Relaxed structures: RbCl2

In RbCl2, every Rb atom was replaced by Na or K. Each began in the structure of RbCl2, and the atoms and the lattice relaxed within its symmetry.

RbCl2 (I4/mmm), relaxed in WC (Quantum ESPRESSO):
{"group": "I4/mmm", "cell": {"a": 4.516, "c": 20.498}, "sites": [["Cl", "4e", 0, 0, 0.3153], ["Cl", "4e", 0, 0, 0.4473], ["Rb", "4e", 0, 0, 0.1552]]}

RbCl2 (I4/mmm), relaxed in r2SCAN+D3(BJ)-ATM (our DFT code):
{"group": "I4/mmm", "cell": {"a": 4.469, "c": 20.414}, "sites": [["Cl", "4e", 0, 0, 0.3129], ["Cl", "4e", 0, 0, 0.4469], ["Rb", "4e", 0, 0, 0.1517]]}

RbCl2 (I4/mmm), relaxed in PBEsol+D3(BJ) (SIESTA):
{"group": "I4/mmm", "cell": {"a": 4.312, "c": 19.679}, "sites": [["Cl", "4e", 0, 0, 0.3087], ["Cl", "4e", 0, 0, 0.4432], ["Rb", "4e", 0, 0, 0.1438]]}

NaCl2 (I4/mmm), unstable to distortion according to a learned potential, relaxed in HSE06 (our DFT code):
{"group": "I4/mmm", "cell": {"a": 3.942, "c": 22.118}, "sites": [["Cl", "4e", 0, 0, 0.3144], ["Cl", "4e", 0, 0, 0.4548], ["Na", "4e", 0, 0, 0.1865]]}

NaCl2 (I4/mmm), unstable to distortion according to a learned potential, relaxed in PBEsol (VASP):
{"group": "I4/mmm", "cell": {"a": 3.9, "c": 20.726}, "sites": [["Cl", "4e", 0, 0, 0.3143], ["Cl", "4e", 0, 0, 0.4504], ["Na", "4e", 0, 0, 0.1765]]}

NaCl2 (I4/mmm), unstable to distortion according to a learned potential, relaxed in r2SCAN+D3(BJ)-ATM (our DFT code):
{"group": "I4/mmm", "cell": {"a": 3.876, "c": 21.17}, "sites": [["Cl", "4e", 0, 0, 0.3138], ["Cl", "4e", 0, 0, 0.4517], ["Na", "4e", 0, 0, 0.1799]]}

NaCl2 (I4/mmm), unstable to distortion according to a learned potential, relaxed in mBEEF (VASP):
{"group": "I4/mmm", "cell": {"a": 3.878, "c": 21.994}, "sites": [["Cl", "4e", 0, 0, 0.3143], ["Cl", "4e", 0, 0, 0.4548], ["Na", "4e", 0, 0, 0.1876]]}

NaCl2 (I4/mmm), unstable to distortion according to a learned potential, relaxed in PBEsol+D3(BJ) (SIESTA):
{"group": "I4/mmm", "cell": {"a": 3.779, "c": 19.846}, "sites": [["Cl", "4e", 0, 0, 0.3101], ["Cl", "4e", 0, 0, 0.4458], ["Na", "4e", 0, 0, 0.1605]]}

KCl2 (I4/mmm), unstable to distortion according to a learned potential, relaxed in HSE06 (our DFT code):
{"group": "I4/mmm", "cell": {"a": 4.417, "c": 21.778}, "sites": [["Cl", "4e", 0, 0, 0.3181], ["Cl", "4e", 0, 0, 0.4533], ["K", "4e", 0, 0, 0.1724]]}

KCl2 (I4/mmm), unstable to distortion according to a learned potential, relaxed in PBEsol (VASP):
{"group": "I4/mmm", "cell": {"a": 4.302, "c": 20.354}, "sites": [["Cl", "4e", 0, 0, 0.3142], ["Cl", "4e", 0, 0, 0.4476], ["K", "4e", 0, 0, 0.1591]]}

KCl2 (I4/mmm), unstable to distortion according to a learned potential, relaxed in r2SCAN (our DFT code):
{"group": "I4/mmm", "cell": {"a": 4.333, "c": 20.729}, "sites": [["Cl", "4e", 0, 0, 0.3141], ["Cl", "4e", 0, 0, 0.4488], ["K", "4e", 0, 0, 0.1611]]}

KCl2 (I4/mmm), unstable to distortion according to a learned potential, relaxed in WC (Quantum ESPRESSO):
{"group": "I4/mmm", "cell": {"a": 4.311, "c": 20.383}, "sites": [["Cl", "4e", 0, 0, 0.3143], ["Cl", "4e", 0, 0, 0.4474], ["K", "4e", 0, 0, 0.1593]]}

KCl2 (I4/mmm), unstable to distortion according to a learned potential, relaxed in r2SCAN+D3(BJ)-ATM (our DFT code):
{"group": "I4/mmm", "cell": {"a": 4.277, "c": 20.43}, "sites": [["Cl", "4e", 0, 0, 0.3127], ["Cl", "4e", 0, 0, 0.4477], ["K", "4e", 0, 0, 0.1578]]}

KCl2 (I4/mmm), unstable to distortion according to a learned potential, relaxed in mBEEF (VASP):
{"group": "I4/mmm", "cell": {"a": 4.38, "c": 21.348}, "sites": [["Cl", "4e", 0, 0, 0.3169], ["Cl", "4e", 0, 0, 0.452], ["K", "4e", 0, 0, 0.1674]]}

KCl2 (I4/mmm), unstable to distortion according to a learned potential, relaxed in PBEsol+D3(BJ) (SIESTA):
{"group": "I4/mmm", "cell": {"a": 4.121, "c": 19.618}, "sites": [["Cl", "4e", 0, 0, 0.3084], ["Cl", "4e", 0, 0, 0.4432], ["K", "4e", 0, 0, 0.1467]]}

KCl2 (I4/mmm), held on the lattice of RbCl2, relaxed in HSE06 (our DFT code):
{"group": "I4/mmm", "cell": {"a": 4.628, "c": 21.681}, "sites": [["Cl", "4e", 0, 0, 0.3177], ["Cl", "4e", 0, 0, 0.4531], ["K", "4e", 0, 0, 0.1741]]}

KCl2 (I4/mmm), held on the lattice of RbCl2, relaxed in PBEsol (VASP):
{"group": "I4/mmm", "cell": {"a": 4.483, "c": 20.345}, "sites": [["Cl", "4e", 0, 0, 0.3145], ["Cl", "4e", 0, 0, 0.4479], ["K", "4e", 0, 0, 0.1629]]}

KCl2 (I4/mmm), held on the lattice of RbCl2, relaxed in r2SCAN (our DFT code):
{"group": "I4/mmm", "cell": {"a": 4.525, "c": 20.678}, "sites": [["Cl", "4e", 0, 0, 0.3142], ["Cl", "4e", 0, 0, 0.4489], ["K", "4e", 0, 0, 0.1645]]}

KCl2 (I4/mmm), held on the lattice of RbCl2, relaxed in r2SCAN+D3(BJ)-ATM (our DFT code):
{"group": "I4/mmm", "cell": {"a": 4.47, "c": 20.416}, "sites": [["Cl", "4e", 0, 0, 0.313], ["Cl", "4e", 0, 0, 0.448], ["K", "4e", 0, 0, 0.1618]]}

KCl2 (I4/mmm), held on the lattice of RbCl2, relaxed in mBEEF (VASP):
{"group": "I4/mmm", "cell": {"a": 4.581, "c": 21.102}, "sites": [["Cl", "4e", 0, 0, 0.3162], ["Cl", "4e", 0, 0, 0.4514], ["K", "4e", 0, 0, 0.1689]]}

KCl2 (I4/mmm), held on the lattice of RbCl2, relaxed in PBEsol+D3(BJ) (SIESTA):
{"group": "I4/mmm", "cell": {"a": 4.314, "c": 19.679}, "sites": [["Cl", "4e", 0, 0, 0.3094], ["Cl", "4e", 0, 0, 0.444], ["K", "4e", 0, 0, 0.1518]]}
